Relaxed crystal structures

CdAs2 (P-3m1), relaxed in r2SCAN+D4:
{"group": "P-3m1", "cell": {"a": 3.755, "c": 5.312}, "sites": [["Cd", "1a", 0, 0, 0], ["As", "2d", "1/3", "2/3", 0.3652]]}

CdP2 (P-3m1), relaxed in r2SCAN+D4:
{"group": "P-3m1", "cell": {"a": 3.188, "c": 7.394}, "sites": [["Cd", "1a", 0, 0, 0], ["P", "2d", "1/3", "2/3", 0.4155]]}

CdP2 (P-3m1), relaxed in r2SCAN+D4:
{"group": "P-3m1", "cell": {"a": 3.473, "c": 5.223}, "sites": [["Cd", "1a", 0, 0, 0], ["P", "2d", "1/3", "2/3", 0.3819]]}

HgSb2 (P-3m1), relaxed in r2SCAN+D4:
{"group": "P-3m1", "cell": {"a": 4.1, "c": 7.684}, "sites": [["Hg", "1a", 0, 0, 0], ["Sb", "2d", "1/3", "2/3", 0.3952]]}

Hg3P8 (P-3m1), relaxed in r2SCAN+D4:
{"group": "P-3m1", "cell": {"a": 6.485, "c": 7.867}, "sites": [["Hg", "1a", 0, 0, 0], ["Hg", "2d", "1/3", "2/3", 0.0183], ["P", "2d", "1/3", "2/3", 0.5762], ["P", "6i", 0.1663, 0.8337, 0.4212]]}
